Relaxed surfaces of ZnAgSiCuS4 (I-4)

Miller indices refer to the conventional cell with roughly a = 5.3 Å, c = 10.7 Å. A slab's termination, or an adsorbate's site, needn't be the most stable one. Unless it was free, the lattice is the bulk crystal's, which may come from another functional.

A (001) slab with Ag2S4SiZn beyond the crystal's formula (Ag3CuS8Si2Zn2), relaxed in r2SCAN+rVV10:
16
Lattice="5.2681 0 0 0 5.2681 0 0 0 25.383" pbc="T T F"
Ag 0 2.634 7.992
S 3.829 0.95 8.651
S 1.439 4.318 8.651
Si 0 0 9.944
Zn 2.634 2.634 9.902
S 1.133 1.328 11.204
S 4.135 3.94 11.204
Ag 2.634 0 12.691
Cu 0 2.634 12.691
S 3.962 1.501 14.179
S 1.306 3.767 14.179
Si 2.634 2.634 15.439
Zn 0 0 15.481
S 1.684 1.195 16.732
S 3.584 4.074 16.732
Ag 0 2.634 17.391

A (001) slab with Cu2S4SiZn beyond the crystal's formula (AgCu3S8Si2Zn2), relaxed in r2SCAN+rVV10:
16
Lattice="5.2681 0 0 0 5.2681 0 0 0 25.383" pbc="T T F"
Cu 0 2.634 8.314
S 3.693 1.286 8.607
S 1.575 3.982 8.607
Zn 0 0 9.888
Si 2.634 2.634 9.933
S 1.474 1.335 11.201
S 3.794 3.933 11.201
Cu 2.634 0 12.691
Ag 0 2.634 12.691
S 3.969 1.16 14.182
S 1.299 4.108 14.182
Si 0 0 15.45
Zn 2.634 2.634 15.495
S 1.348 1.059 16.776
S 3.92 4.209 16.776
Cu 0 2.634 17.069

A (001) slab with AgCuS4 beyond the crystal's formula (Ag3Cu3S12Si2Zn2), relaxed in r2SCAN+rVV10:
22
Lattice="5.2681 0 0 0 5.2681 0 0 0 28.3571" pbc="T T F"
S 0.617 0.824 7.384
S 4.652 4.444 7.384
Ag 2.634 0 8.506
Cu 0 2.634 8.643
S 3.912 1.495 10.157
S 1.356 3.773 10.157
Zn 0 0 11.392
Si 2.634 2.634 11.44
S 1.489 1.312 12.689
S 3.779 3.956 12.689
Cu 2.634 0 14.179
Ag 0 2.634 14.179
S 3.946 1.145 15.669
S 1.322 4.123 15.669
Si 0 0 16.917
Zn 2.634 2.634 16.965
S 1.139 1.278 18.2
S 4.129 3.99 18.2
Cu 0 2.634 19.714
Ag 2.634 0 19.851
S 3.459 2.017 20.973
S 1.81 3.251 20.973
